Relaxed structures: P-3m1 HfSe2(0001) on Fd-3m Si(111)

1 cell of HfSe2(0001) on 1 of Si(111), with [2-1-10] along [10-1]; the film is strained by +2.3% and +2.3% in the plane and −1.5% along its normal. The learned potential PET-MAD placed the film on the substrate, for up to three pairs of terminations. DFT then relaxed up to 6 Å on each side of the interface, with the rest of the substrate held and the rest of the film rigid, and the same atoms of each slab alone.

The interface (1 H, 4 Hf, 8 Se and 16 Si atoms), relaxed in r2SCAN+rVV10:
29
Lattice="3.8403 0 0 -1.9202 3.3258 0 0 0 61.44" pbc="T T F"
H 0.012 0.006 6.817
Si 0.009 0.004 8.311
Si 1.928 1.111 9.067
Si 1.929 1.112 11.416
Si 0.01 2.22 12.196
Si 0 2.217 14.543
Si 0 0 15.326
Si 0 0 17.678
Si 1.92 1.109 18.462
Si 1.92 1.109 20.814
Si 0 2.217 21.598
Si 0 2.217 23.949
Si 0 0 24.733
Si 3.836 0.001 27.083
Si 1.912 1.112 27.852
Si 1.914 1.11 30.204
Si -0.009 2.221 30.933
Se -0.022 2.232 33.334
Hf 3.824 0.013 34.922
Se 1.898 1.124 36.386
Se -0.008 2.227 39.419
Hf 3.832 0.01 40.935
Se 1.912 1.118 42.45
Se -0.008 2.227 45.518
Hf 3.832 0.01 47.034
Se 1.912 1.118 48.55
Se -0.013 2.225 51.649
Hf 3.824 0.001 53.161
Se 1.909 1.115 54.675

The strained slab of P-3m1 HfSe2(0001) alone (4 Hf and 8 Se atoms), relaxed in r2SCAN+rVV10:
12
Lattice="3.8403 0 0 -1.9202 3.3258 0 0 0 34.56" pbc="T T F"
Se -0.007 2.224 6.575
Hf 3.833 0.007 8.096
Se 1.914 1.115 9.616
Se 0 2.223 12.716
Hf 0 0.006 14.232
Se 1.92 1.114 15.748
Se 0 2.223 18.816
Hf 0 0.006 20.331
Se 1.92 1.114 21.847
Se -0.005 2.221 24.946
Hf 1.912 3.322 26.459
Se 1.917 1.111 27.972
